Relaxed structures from a DFT study of an adlayer of Me-amd on Al-terminated RuAl(100)

They can include metastable forms and reference structures, such as a clean host or a free molecule. Learned potentials proposed many of the starting structures, and made any amorphous part.

A slab (Al72C4H9N2Ru54), relaxed in rev-vdW-DF2 with the first 72 atoms held:
141
Lattice="12.6974 0 0 0 12.6974 0 0 0 30" pbc="T T F"
Al 0 0 6
Al 4.233 0 6
Al 8.465 0 6
Al 2.116 2.116 6
Al 6.349 2.116 6
Al 10.581 2.116 6
Al 0 4.233 6
Al 4.233 4.233 6
Al 8.465 4.233 6
Al 2.116 6.349 6
Al 6.349 6.349 6
Al 10.581 6.349 6
Al 0 8.465 6
Al 4.233 8.465 6
Al 8.465 8.465 6
Al 2.116 10.581 6
Al 6.349 10.581 6
Al 10.581 10.581 6
Ru 2.116 0 7.496
Ru 6.349 0 7.496
Ru 10.581 0 7.496
Ru 0 2.116 7.496
Ru 4.233 2.116 7.496
Ru 8.465 2.116 7.496
Ru 2.116 4.233 7.496
Ru 6.349 4.233 7.496
Ru 10.581 4.233 7.496
Ru 0 6.349 7.496
Ru 4.233 6.349 7.496
Ru 8.465 6.349 7.496
Ru 2.116 8.465 7.496
Ru 6.349 8.465 7.496
Ru 10.581 8.465 7.496
Ru 0 10.581 7.496
Ru 4.233 10.581 7.496
Ru 8.465 10.581 7.496
Al 0 0 8.993
Al 4.233 0 8.993
Al 8.465 0 8.993
Al 2.116 2.116 8.993
Al 6.349 2.116 8.993
Al 10.581 2.116 8.993
Al 0 4.233 8.993
Al 4.233 4.233 8.993
Al 8.465 4.233 8.993
Al 2.116 6.349 8.993
Al 6.349 6.349 8.993
Al 10.581 6.349 8.993
Al 0 8.465 8.993
Al 4.233 8.465 8.993
Al 8.465 8.465 8.993
Al 2.116 10.581 8.993
Al 6.349 10.581 8.993
Al 10.581 10.581 8.993
Ru 2.116 0 10.489
Ru 6.349 0 10.489
Ru 10.581 0 10.489
Ru 0 2.116 10.489
Ru 4.233 2.116 10.489
Ru 8.465 2.116 10.489
Ru 2.116 4.233 10.489
Ru 6.349 4.233 10.489
Ru 10.581 4.233 10.489
Ru 0 6.349 10.489
Ru 4.233 6.349 10.489
Ru 8.465 6.349 10.489
Ru 2.116 8.465 10.489
Ru 6.349 8.465 10.489
Ru 10.581 8.465 10.489
Ru 0 10.581 10.489
Ru 4.233 10.581 10.489
Ru 8.465 10.581 10.489
Al 4.234 -0.001 11.951
Al 8.469 0.004 11.956
Al 12.691 -0.001 11.956
Al 2.117 2.122 11.956
Al 6.358 2.118 11.96
Al 10.578 2.114 11.969
Al 0.003 4.236 11.969
Al 4.223 4.231 11.96
Al 8.464 4.226 11.957
Al 2.112 6.345 11.956
Al 6.348 6.349 11.951
Al 10.587 6.35 11.957
Al 4.234 8.467 11.952
Al 8.464 8.466 11.951
Al 12.696 8.456 11.96
Al 2.117 10.579 11.951
Al 6.347 10.58 11.952
Al 10.583 10.591 11.96
Ru 6.346 -0.001 13.522
Ru 4.235 2.114 13.533
Ru 12.684 2.13 13.512
Ru 6.346 4.235 13.533
Ru 10.593 4.22 13.511
Ru 4.236 6.35 13.521
Ru 8.462 6.352 13.514
Ru 2.117 8.467 13.522
Ru 6.348 8.466 13.535
Ru 10.579 8.468 13.533
Ru 0.002 10.579 13.533
Ru 4.233 10.58 13.535
Ru 8.464 10.578 13.521
Ru 2.12 12.694 13.514
Ru 10.583 0.029 13.554
Ru 8.494 2.118 13.555
Ru 2.088 4.231 13.553
Ru -0.001 6.32 13.554
Al 0.005 0.022 14.759
Al 4.232 0.001 14.775
Al 2.094 2.111 14.76
Al 6.368 2.116 14.769
Al 4.213 4.233 14.77
Al 8.487 4.237 14.762
Al 6.35 6.348 14.776
Al 10.576 6.327 14.761
Al 2.123 6.352 14.759
Al 0 8.446 14.769
Al 4.23 8.462 14.777
Al 8.466 8.463 14.775
Al 2.116 10.582 14.775
Al 6.352 10.584 14.777
Al 10.581 10.601 14.769
Al 8.462 12.691 14.76
Al 10.623 2.16 14.963
Al 12.653 4.192 14.962
N 10.832 2.324 16.912
N 12.484 3.993 16.911
H 9.135 1.117 17.089
H 0.957 5.715 17.083
C 11.718 3.1 17.556
C 9.963 1.469 17.724
C 0.622 4.883 17.72
H 10.482 0.574 18.111
H 1.527 4.384 18.111
H 9.507 2.01 18.569
H 0.071 5.33 18.563
C 11.86 2.96 19.056
H 11.645 1.936 19.381
H 0.175 3.213 19.386
H 11.161 3.628 19.586

A slab (Al72C4H9N2Ru54), relaxed in rev-vdW-DF2 with the first 72 atoms held:
141
Lattice="12.6974 0 0 0 12.6974 0 0 0 30" pbc="T T F"
Al 0 0 6
Al 4.233 0 6
Al 8.465 0 6
Al 2.116 2.116 6
Al 6.349 2.116 6
Al 10.581 2.116 6
Al 0 4.233 6
Al 4.233 4.233 6
Al 8.465 4.233 6
Al 2.116 6.349 6
Al 6.349 6.349 6
Al 10.581 6.349 6
Al 0 8.465 6
Al 4.233 8.465 6
Al 8.465 8.465 6
Al 2.116 10.581 6
Al 6.349 10.581 6
Al 10.581 10.581 6
Ru 2.116 0 7.496
Ru 6.349 0 7.496
Ru 10.581 0 7.496
Ru 0 2.116 7.496
Ru 4.233 2.116 7.496
Ru 8.465 2.116 7.496
Ru 2.116 4.233 7.496
Ru 6.349 4.233 7.496
Ru 10.581 4.233 7.496
Ru 0 6.349 7.496
Ru 4.233 6.349 7.496
Ru 8.465 6.349 7.496
Ru 2.116 8.465 7.496
Ru 6.349 8.465 7.496
Ru 10.581 8.465 7.496
Ru 0 10.581 7.496
Ru 4.233 10.581 7.496
Ru 8.465 10.581 7.496
Al 0 0 8.993
Al 4.233 0 8.993
Al 8.465 0 8.993
Al 2.116 2.116 8.993
Al 6.349 2.116 8.993
Al 10.581 2.116 8.993
Al 0 4.233 8.993
Al 4.233 4.233 8.993
Al 8.465 4.233 8.993
Al 2.116 6.349 8.993
Al 6.349 6.349 8.993
Al 10.581 6.349 8.993
Al 0 8.465 8.993
Al 4.233 8.465 8.993
Al 8.465 8.465 8.993
Al 2.116 10.581 8.993
Al 6.349 10.581 8.993
Al 10.581 10.581 8.993
Ru 2.116 0 10.489
Ru 6.349 0 10.489
Ru 10.581 0 10.489
Ru 0 2.116 10.489
Ru 4.233 2.116 10.489
Ru 8.465 2.116 10.489
Ru 2.116 4.233 10.489
Ru 6.349 4.233 10.489
Ru 10.581 4.233 10.489
Ru 0 6.349 10.489
Ru 4.233 6.349 10.489
Ru 8.465 6.349 10.489
Ru 2.116 8.465 10.489
Ru 6.349 8.465 10.489
Ru 10.581 8.465 10.489
Ru 0 10.581 10.489
Ru 4.233 10.581 10.489
Ru 8.465 10.581 10.489
Al 0.006 0.001 11.957
Al 8.464 0 11.951
Al 2.114 2.107 11.96
Al 6.35 2.118 11.952
Al 10.581 2.117 11.951
Al 0.002 4.242 11.96
Al 4.233 4.231 11.951
Al 8.463 4.231 11.952
Al 2.11 6.348 11.956
Al 6.35 6.348 11.951
Al 10.585 6.353 11.956
Al 4.233 8.471 11.956
Al 8.474 8.467 11.96
Al 12.694 8.462 11.969
Al 2.119 10.584 11.969
Al 6.339 10.579 11.96
Al 10.58 10.575 11.956
Al 4.228 12.693 11.956
Ru 6.352 0.001 13.521
Ru 10.578 0.003 13.514
Ru 4.233 2.119 13.521
Ru 8.464 2.117 13.534
Ru 12.695 2.119 13.533
Ru 2.118 4.23 13.533
Ru 6.35 4.232 13.535
Ru 10.58 4.229 13.521
Ru 4.236 6.345 13.514
Ru 8.463 6.348 13.522
Ru 2.103 8.478 13.513
Ru 6.351 8.463 13.533
Ru 0.012 10.569 13.511
Ru 8.462 10.583 13.533
Ru 0.001 6.378 13.554
Ru 10.609 8.466 13.554
Ru 4.204 10.58 13.554
Ru 2.115 12.669 13.555
Al 4.239 0.004 14.759
Al 8.466 -0.001 14.776
Al 2.116 2.097 14.769
Al 6.346 2.113 14.777
Al 10.582 2.115 14.776
Al 4.232 4.233 14.775
Al 8.468 4.235 14.777
Al -0.001 4.252 14.77
Al 6.348 6.349 14.775
Al 10.578 6.342 14.759
Al 2.121 6.371 14.76
Al 4.21 8.46 14.759
Al 8.484 8.465 14.769
Al 6.329 10.582 14.77
Al 10.603 10.586 14.761
Al 12.692 12.675 14.761
Al 0.041 8.509 14.962
Al 2.072 10.539 14.963
N 0.236 8.681 16.911
N 1.905 10.335 16.912
H 11.213 7.509 17.081
H 3.108 12.034 17.088
C 1.127 9.451 17.557
C 12.043 7.847 17.721
C 2.756 11.207 17.723
H 12.543 6.944 18.116
H 3.651 10.691 18.114
H 11.592 8.4 18.559
H 2.213 11.664 18.566
C 1.262 9.314 19.058
H 1.01 8.302 19.39
H 2.284 9.532 19.386
H 0.59 10.014 19.583

A slab (Al72C8H18N4Ru54), relaxed in rev-vdW-DF2 with the first 72 atoms held:
156
Lattice="12.6974 0 0 0 12.6974 0 0 0 30" pbc="T T F"
Al 0 0 6
Al 4.233 0 6
Al 8.465 0 6
Al 2.116 2.116 6
Al 6.349 2.116 6
Al 10.581 2.116 6
Al 0 4.233 6
Al 4.233 4.233 6
Al 8.465 4.233 6
Al 2.116 6.349 6
Al 6.349 6.349 6
Al 10.581 6.349 6
Al 0 8.465 6
Al 4.233 8.465 6
Al 8.465 8.465 6
Al 2.116 10.581 6
Al 6.349 10.581 6
Al 10.581 10.581 6
Ru 2.116 0 7.496
Ru 6.349 0 7.496
Ru 10.581 0 7.496
Ru 0 2.116 7.496
Ru 4.233 2.116 7.496
Ru 8.465 2.116 7.496
Ru 2.116 4.233 7.496
Ru 6.349 4.233 7.496
Ru 10.581 4.233 7.496
Ru 0 6.349 7.496
Ru 4.233 6.349 7.496
Ru 8.465 6.349 7.496
Ru 2.116 8.465 7.496
Ru 6.349 8.465 7.496
Ru 10.581 8.465 7.496
Ru 0 10.581 7.496
Ru 4.233 10.581 7.496
Ru 8.465 10.581 7.496
Al 0 0 8.993
Al 4.233 0 8.993
Al 8.465 0 8.993
Al 2.116 2.116 8.993
Al 6.349 2.116 8.993
Al 10.581 2.116 8.993
Al 0 4.233 8.993
Al 4.233 4.233 8.993
Al 8.465 4.233 8.993
Al 2.116 6.349 8.993
Al 6.349 6.349 8.993
Al 10.581 6.349 8.993
Al 0 8.465 8.993
Al 4.233 8.465 8.993
Al 8.465 8.465 8.993
Al 2.116 10.581 8.993
Al 6.349 10.581 8.993
Al 10.581 10.581 8.993
Ru 2.116 0 10.489
Ru 6.349 0 10.489
Ru 10.581 0 10.489
Ru 0 2.116 10.489
Ru 4.233 2.116 10.489
Ru 8.465 2.116 10.489
Ru 2.116 4.233 10.489
Ru 6.349 4.233 10.489
Ru 10.581 4.233 10.489
Ru 0 6.349 10.489
Ru 4.233 6.349 10.489
Ru 8.465 6.349 10.489
Ru 2.116 8.465 10.489
Ru 6.349 8.465 10.489
Ru 10.581 8.465 10.489
Ru 0 10.581 10.489
Ru 4.233 10.581 10.489
Ru 8.465 10.581 10.489
Al 4.236 0 11.949
Al 6.345 10.581 11.949
Al 8.467 0.007 11.953
Al 2.119 2.121 11.95
Al 6.358 2.116 11.959
Al 10.578 2.127 11.977
Al 4.224 4.23 11.956
Al 8.47 4.228 11.959
Al 12.692 4.234 11.971
Al 10.586 6.347 11.971
Al 2.112 6.353 11.959
Al 6.356 6.351 11.956
Al 0.004 8.454 11.977
Al 4.223 8.465 11.959
Al 8.462 8.46 11.95
Al 2.114 10.574 11.953
Al 10.588 10.593 11.959
Al 12.69 12.685 11.959
Ru 2.121 -0.001 13.503
Ru 6.346 0 13.525
Ru 10.58 0.031 13.548
Ru 4.236 2.113 13.535
Ru 12.686 2.122 13.503
Ru 2.09 4.229 13.531
Ru 6.343 4.234 13.522
Ru 10.597 4.254 13.539
Ru 4.237 6.348 13.522
Ru 12.681 6.327 13.539
Ru 8.491 6.353 13.531
Ru 6.345 8.468 13.535
Ru 10.592 8.459 13.503
Ru 0.001 10.551 13.548
Ru 4.235 10.581 13.525
Ru 8.46 10.582 13.503
Ru 8.494 2.114 13.552
Ru 2.087 8.467 13.552
Al 0.004 0.001 14.75
Al 8.482 4.235 14.746
Al 2.099 6.346 14.746
Al 10.577 10.58 14.749
Al 2.091 2.114 14.754
Al 6.369 2.12 14.771
Al 4.21 4.234 14.767
Al 6.371 6.348 14.767
Al 4.212 8.461 14.771
Al 8.489 8.468 14.753
Al 2.118 10.59 14.76
Al 6.352 10.583 14.776
Al 4.229 12.695 14.776
Al 8.463 12.688 14.76
Al 12.661 4.204 14.945
Al 10.617 6.377 14.945
Al 10.628 2.179 14.953
Al 12.65 8.403 14.953
N 10.878 2.298 16.904
N 12.563 3.933 16.896
N 10.714 6.649 16.895
N 12.396 8.286 16.904
H 9.137 1.166 17.123
H 9.587 4.904 17.109
H 0.994 5.676 17.108
H 1.437 9.423 17.125
C 11.82 3.018 17.536
C 11.454 7.566 17.535
C 10.021 1.438 17.721
C 0.746 4.78 17.699
C 9.833 5.802 17.698
C 0.552 9.15 17.721
H 10.515 0.496 18.021
H 1.698 4.282 17.962
H 8.879 6.298 17.959
H 0.055 10.092 18.018
H 9.651 1.948 18.626
H 0.265 5.132 18.626
H 10.313 5.452 18.627
H 0.921 8.644 18.628
C 12.067 2.768 19.009
C 11.203 7.818 19.008
H 11.855 1.726 19.271
H 0.412 2.978 19.275
H 10.161 7.606 19.271
H 11.412 8.862 19.267
H 11.427 3.403 19.644
H 11.844 7.186 19.645

A slab (Al72C8H18N4Ru54), relaxed in rev-vdW-DF2 with the first 72 atoms held:
156
Lattice="12.6974 0 0 0 12.6974 0 0 0 30" pbc="T T F"
Al 0 0 6
Al 4.233 0 6
Al 8.465 0 6
Al 2.116 2.116 6
Al 6.349 2.116 6
Al 10.581 2.116 6
Al 0 4.233 6
Al 4.233 4.233 6
Al 8.465 4.233 6
Al 2.116 6.349 6
Al 6.349 6.349 6
Al 10.581 6.349 6
Al 0 8.465 6
Al 4.233 8.465 6
Al 8.465 8.465 6
Al 2.116 10.581 6
Al 6.349 10.581 6
Al 10.581 10.581 6
Ru 2.116 0 7.496
Ru 6.349 0 7.496
Ru 10.581 0 7.496
Ru 0 2.116 7.496
Ru 4.233 2.116 7.496
Ru 8.465 2.116 7.496
Ru 2.116 4.233 7.496
Ru 6.349 4.233 7.496
Ru 10.581 4.233 7.496
Ru 0 6.349 7.496
Ru 4.233 6.349 7.496
Ru 8.465 6.349 7.496
Ru 2.116 8.465 7.496
Ru 6.349 8.465 7.496
Ru 10.581 8.465 7.496
Ru 0 10.581 7.496
Ru 4.233 10.581 7.496
Ru 8.465 10.581 7.496
Al 0 0 8.993
Al 4.233 0 8.993
Al 8.465 0 8.993
Al 2.116 2.116 8.993
Al 6.349 2.116 8.993
Al 10.581 2.116 8.993
Al 0 4.233 8.993
Al 4.233 4.233 8.993
Al 8.465 4.233 8.993
Al 2.116 6.349 8.993
Al 6.349 6.349 8.993
Al 10.581 6.349 8.993
Al 0 8.465 8.993
Al 4.233 8.465 8.993
Al 8.465 8.465 8.993
Al 2.116 10.581 8.993
Al 6.349 10.581 8.993
Al 10.581 10.581 8.993
Ru 2.116 0 10.489
Ru 6.349 0 10.489
Ru 10.581 0 10.489
Ru 0 2.116 10.489
Ru 4.233 2.116 10.489
Ru 8.465 2.116 10.489
Ru 2.116 4.233 10.489
Ru 6.349 4.233 10.489
Ru 10.581 4.233 10.489
Ru 0 6.349 10.489
Ru 4.233 6.349 10.489
Ru 8.465 6.349 10.489
Ru 2.116 8.465 10.489
Ru 6.349 8.465 10.489
Ru 10.581 8.465 10.489
Ru 0 10.581 10.489
Ru 4.233 10.581 10.489
Ru 8.465 10.581 10.489
Al 10.578 2.116 11.948
Al 8.469 4.233 11.948
Al 8.455 0 11.959
Al 2.124 2.129 11.96
Al 6.346 2.11 11.952
Al 0.003 4.238 11.952
Al 4.225 4.22 11.96
Al 10.59 6.349 11.958
Al 2.113 6.361 11.977
Al 6.351 6.354 11.95
Al 0.005 8.461 11.958
Al 4.227 8.467 11.971
Al 8.457 8.463 11.956
Al 2.122 10.581 11.971
Al 6.342 10.585 11.959
Al 10.588 10.583 11.955
Al 4.236 12.686 11.977
Al 12.695 12.693 11.95
Ru 10.577 0.004 13.534
Ru 8.469 2.116 13.524
Ru 12.693 2.117 13.504
Ru 6.353 4.233 13.502
Ru 10.579 4.233 13.525
Ru 0.029 6.345 13.549
Ru 8.468 6.345 13.534
Ru 4.22 6.356 13.505
Ru 2.133 8.489 13.539
Ru 6.322 8.461 13.531
Ru 10.575 8.466 13.521
Ru 0.026 10.585 13.529
Ru 4.213 10.56 13.544
Ru 8.469 10.58 13.521
Ru 2.128 12.693 13.503
Ru 6.318 0.002 13.551
Ru 4.233 2.085 13.55
Ru 2.115 4.264 13.55
Al 0.018 8.464 14.741
Al 6.331 10.579 14.745
Al 0.024 0.002 14.753
Al 2.113 2.115 14.753
Al 6.354 2.126 14.757
Al 10.585 2.118 14.776
Al 4.236 4.235 14.751
Al 8.461 4.23 14.775
Al 12.696 4.223 14.761
Al 6.324 6.346 14.753
Al 10.602 6.353 14.77
Al 8.443 8.466 14.766
Al 10.602 10.581 14.764
Al 8.443 12.694 14.77
Al 4.197 8.437 14.949
Al 2.161 6.414 14.953
Al 2.146 10.616 14.951
Al 4.183 12.635 14.958
N 2.394 6.552 16.905
N 4.111 8.153 16.898
N 2.231 10.896 16.904
N 3.967 12.48 16.914
H 0.523 9.697 17.006
H 5.39 1.306 17.057
H 0.613 5.484 17.116
H 5.317 9.844 17.114
C 3.347 7.255 17.538
C 3.084 11.698 17.559
C 4.831 0.636 17.728
C 1.498 5.731 17.721
C 5.036 8.954 17.699
C 1.249 10.154 17.695
H 5.97 8.414 17.943
H 1.957 4.777 18.039
H 5.579 0.061 18.304
H 1.705 9.334 18.279
H 4.266 1.278 18.425
H 0.672 10.802 18.377
H 1.135 6.265 18.615
H 4.584 9.314 18.637
C 3.591 7.004 19.012
C 3.036 11.757 19.071
H 3.295 5.989 19.296
H 4.652 7.129 19.258
H 2.416 12.609 19.4
H 2.607 10.85 19.506
H 4.035 11.898 19.499
H 3.021 7.703 19.648

A slab (Al72C8H18N4Ru54), relaxed in rev-vdW-DF2 with the first 72 atoms held:
156
Lattice="12.6974 0 0 0 12.6974 0 0 0 30" pbc="T T F"
Al 0 0 6
Al 4.233 0 6
Al 8.465 0 6
Al 2.116 2.116 6
Al 6.349 2.116 6
Al 10.581 2.116 6
Al 0 4.233 6
Al 4.233 4.233 6
Al 8.465 4.233 6
Al 2.116 6.349 6
Al 6.349 6.349 6
Al 10.581 6.349 6
Al 0 8.465 6
Al 4.233 8.465 6
Al 8.465 8.465 6
Al 2.116 10.581 6
Al 6.349 10.581 6
Al 10.581 10.581 6
Ru 2.116 0 7.496
Ru 6.349 0 7.496
Ru 10.581 0 7.496
Ru 0 2.116 7.496
Ru 4.233 2.116 7.496
Ru 8.465 2.116 7.496
Ru 2.116 4.233 7.496
Ru 6.349 4.233 7.496
Ru 10.581 4.233 7.496
Ru 0 6.349 7.496
Ru 4.233 6.349 7.496
Ru 8.465 6.349 7.496
Ru 2.116 8.465 7.496
Ru 6.349 8.465 7.496
Ru 10.581 8.465 7.496
Ru 0 10.581 7.496
Ru 4.233 10.581 7.496
Ru 8.465 10.581 7.496
Al 0 0 8.993
Al 4.233 0 8.993
Al 8.465 0 8.993
Al 2.116 2.116 8.993
Al 6.349 2.116 8.993
Al 10.581 2.116 8.993
Al 0 4.233 8.993
Al 4.233 4.233 8.993
Al 8.465 4.233 8.993
Al 2.116 6.349 8.993
Al 6.349 6.349 8.993
Al 10.581 6.349 8.993
Al 0 8.465 8.993
Al 4.233 8.465 8.993
Al 8.465 8.465 8.993
Al 2.116 10.581 8.993
Al 6.349 10.581 8.993
Al 10.581 10.581 8.993
Ru 2.116 0 10.489
Ru 6.349 0 10.489
Ru 10.581 0 10.489
Ru 0 2.116 10.489
Ru 4.233 2.116 10.489
Ru 8.465 2.116 10.489
Ru 2.116 4.233 10.489
Ru 6.349 4.233 10.489
Ru 10.581 4.233 10.489
Ru 0 6.349 10.489
Ru 4.233 6.349 10.489
Ru 8.465 6.349 10.489
Ru 2.116 8.465 10.489
Ru 6.349 8.465 10.489
Ru 10.581 8.465 10.489
Ru 0 10.581 10.489
Ru 4.233 10.581 10.489
Ru 8.465 10.581 10.489
Al 2.116 2.116 11.947
Al 4.24 0.001 11.955
Al 6.345 2.105 11.958
Al 10.584 2.128 11.958
Al 4.236 4.241 11.956
Al 8.47 4.235 11.952
Al 12.69 4.232 11.955
Al 6.353 6.348 11.96
Al 10.582 6.344 11.964
Al 2.12 6.36 11.959
Al 0.015 8.468 11.976
Al 4.218 8.462 11.976
Al 8.465 8.465 11.956
Al 2.112 10.57 11.959
Al 6.348 10.586 11.964
Al 10.577 10.582 11.96
Al 8.46 12.695 11.953
Al 12.694 12.689 11.956
Ru 2.114 0.005 13.504
Ru 10.582 0.004 13.522
Ru 0.002 2.114 13.534
Ru 4.231 2.118 13.534
Ru 8.465 2.116 13.512
Ru 2.119 4.227 13.504
Ru 6.348 4.229 13.522
Ru 8.498 6.346 13.535
Ru 12.683 6.362 13.508
Ru 6.335 8.479 13.505
Ru 10.595 8.45 13.505
Ru 4.247 10.568 13.507
Ru 8.432 10.584 13.535
Ru 10.584 4.26 13.559
Ru 4.237 6.375 13.551
Ru 2.116 8.465 13.58
Ru 12.693 10.555 13.551
Ru 6.346 12.669 13.56
Al 2.092 6.339 14.747
Al 6.373 6.372 14.749
Al 8.465 8.465 14.74
Al 2.14 10.59 14.747
Al 10.557 10.558 14.749
Al 8.472 0.003 14.759
Al 2.116 2.116 14.774
Al 6.351 2.101 14.769
Al 10.579 2.132 14.769
Al 8.458 4.23 14.758
Al 0.009 4.256 14.762
Al 4.231 4.253 14.767
Al 0.002 12.677 14.767
Al 4.223 12.674 14.762
Al 10.626 6.394 14.955
Al 12.672 8.426 14.953
Al 4.257 8.504 14.953
Al 6.303 10.535 14.956
N 10.784 6.615 16.906
N 12.401 8.319 16.906
N 4.521 8.616 16.906
N 6.147 10.312 16.907
H 9.698 4.842 17.099
H 2.872 7.349 17.108
H 1.338 9.604 17.112
H 7.249 12.074 17.1
C 11.503 7.551 17.544
C 5.42 9.38 17.545
C 9.964 5.713 17.717
C 3.736 7.676 17.707
C 0.475 9.269 17.708
C 6.973 11.206 17.719
H 4.305 6.768 17.979
H 12.593 10.173 17.974
H 9.019 6.177 18.055
H 7.913 10.733 18.059
H 10.505 5.326 18.596
H 3.337 8.132 18.628
H 0.874 8.82 18.632
H 6.435 11.599 18.597
C 11.281 7.767 19.027
C 5.635 9.168 19.029
H 10.284 7.44 19.335
H 5.513 8.112 19.295
H 11.386 8.826 19.287
H 6.638 9.481 19.338
H 12.017 7.207 19.629
H 4.908 9.744 19.627

A slab (Al72C8H18N4Ru54), relaxed in rev-vdW-DF2 with the first 72 atoms held:
156
Lattice="12.6974 0 0 0 12.6974 0 0 0 30" pbc="T T F"
Al 0 0 6
Al 4.233 0 6
Al 8.465 0 6
Al 2.116 2.116 6
Al 6.349 2.116 6
Al 10.581 2.116 6
Al 0 4.233 6
Al 4.233 4.233 6
Al 8.465 4.233 6
Al 2.116 6.349 6
Al 6.349 6.349 6
Al 10.581 6.349 6
Al 0 8.465 6
Al 4.233 8.465 6
Al 8.465 8.465 6
Al 2.116 10.581 6
Al 6.349 10.581 6
Al 10.581 10.581 6
Ru 2.116 0 7.496
Ru 6.349 0 7.496
Ru 10.581 0 7.496
Ru 0 2.116 7.496
Ru 4.233 2.116 7.496
Ru 8.465 2.116 7.496
Ru 2.116 4.233 7.496
Ru 6.349 4.233 7.496
Ru 10.581 4.233 7.496
Ru 0 6.349 7.496
Ru 4.233 6.349 7.496
Ru 8.465 6.349 7.496
Ru 2.116 8.465 7.496
Ru 6.349 8.465 7.496
Ru 10.581 8.465 7.496
Ru 0 10.581 7.496
Ru 4.233 10.581 7.496
Ru 8.465 10.581 7.496
Al 0 0 8.993
Al 4.233 0 8.993
Al 8.465 0 8.993
Al 2.116 2.116 8.993
Al 6.349 2.116 8.993
Al 10.581 2.116 8.993
Al 0 4.233 8.993
Al 4.233 4.233 8.993
Al 8.465 4.233 8.993
Al 2.116 6.349 8.993
Al 6.349 6.349 8.993
Al 10.581 6.349 8.993
Al 0 8.465 8.993
Al 4.233 8.465 8.993
Al 8.465 8.465 8.993
Al 2.116 10.581 8.993
Al 6.349 10.581 8.993
Al 10.581 10.581 8.993
Ru 2.116 0 10.489
Ru 6.349 0 10.489
Ru 10.581 0 10.489
Ru 0 2.116 10.489
Ru 4.233 2.116 10.489
Ru 8.465 2.116 10.489
Ru 2.116 4.233 10.489
Ru 6.349 4.233 10.489
Ru 10.581 4.233 10.489
Ru 0 6.349 10.489
Ru 4.233 6.349 10.489
Ru 8.465 6.349 10.489
Ru 2.116 8.465 10.489
Ru 6.349 8.465 10.489
Ru 10.581 8.465 10.489
Ru 0 10.581 10.489
Ru 4.233 10.581 10.489
Ru 8.465 10.581 10.489
Al 0 0.008 11.952
Al 8.463 -0.001 11.966
Al 2.108 2.125 11.966
Al 6.348 2.108 11.952
Al 10.582 2.118 11.966
Al 0 4.233 11.957
Al 4.224 4.232 11.952
Al 8.473 4.233 11.952
Al 2.115 6.348 11.966
Al 10.589 6.341 11.966
Al 6.349 6.357 11.952
Al -0.001 8.457 11.952
Al 4.234 8.466 11.966
Al 8.457 8.473 11.966
Al 2.125 10.582 11.952
Al 6.349 10.581 11.957
Al 10.573 10.581 11.952
Al 4.241 12.689 11.966
Ru 2.117 0.001 13.534
Ru 6.378 0.004 13.545
Ru 10.567 0.014 13.514
Ru 4.231 2.116 13.534
Ru 8.477 2.104 13.512
Ru 12.667 2.111 13.544
Ru 6.349 4.232 13.494
Ru 10.577 4.203 13.546
Ru 2.121 4.263 13.544
Ru 8.466 6.35 13.534
Ru 0.029 6.353 13.545
Ru 4.219 6.362 13.514
Ru 2.129 8.453 13.512
Ru 6.319 8.46 13.544
Ru 10.58 8.464 13.534
Ru 0 10.581 13.494
Ru 4.228 10.551 13.546
Ru 8.47 10.611 13.544
Al 0.003 4.23 14.742
Al 6.351 10.578 14.742
Al 2.096 2.137 14.763
Al 6.37 2.123 14.758
Al 8.458 4.211 14.758
Al 4.24 4.254 14.758
Al 6.327 6.341 14.757
Al 10.6 6.33 14.763
Al 0.021 8.472 14.758
Al 8.445 8.485 14.763
Al 2.109 10.56 14.758
Al 10.589 10.603 14.758
Al 4.251 12.679 14.763
Al 12.676 12.69 14.757
Al 8.505 0.044 14.957
Al 10.538 2.076 14.957
Al 2.156 6.392 14.957
Al 4.189 8.424 14.957
N 8.704 0.216 16.91
N 10.368 1.874 16.91
N 2.356 6.564 16.91
N 4.019 8.223 16.91
H 11.543 3.588 17.081
H 0.633 5.401 17.081
H 5.193 9.938 17.082
H 6.981 11.751 17.081
C 9.594 0.987 17.555
C 3.246 7.335 17.555
C 11.212 2.754 17.719
C 1.47 5.726 17.718
C 4.862 9.103 17.719
C 7.818 12.076 17.718
H 12.119 2.25 18.099
H 1.968 4.815 18.098
H 5.77 8.599 18.099
H 8.315 11.165 18.098
H 10.669 3.2 18.569
H 1.028 6.271 18.569
H 4.32 9.548 18.569
H 7.376 12.621 18.568
C 9.736 0.845 19.055
C 3.388 7.192 19.055
H 10.757 1.072 19.38
H 3.149 6.175 19.382
H 4.409 7.42 19.38
H 9.495 12.526 19.383
H 9.058 1.535 19.587
H 2.709 7.88 19.587
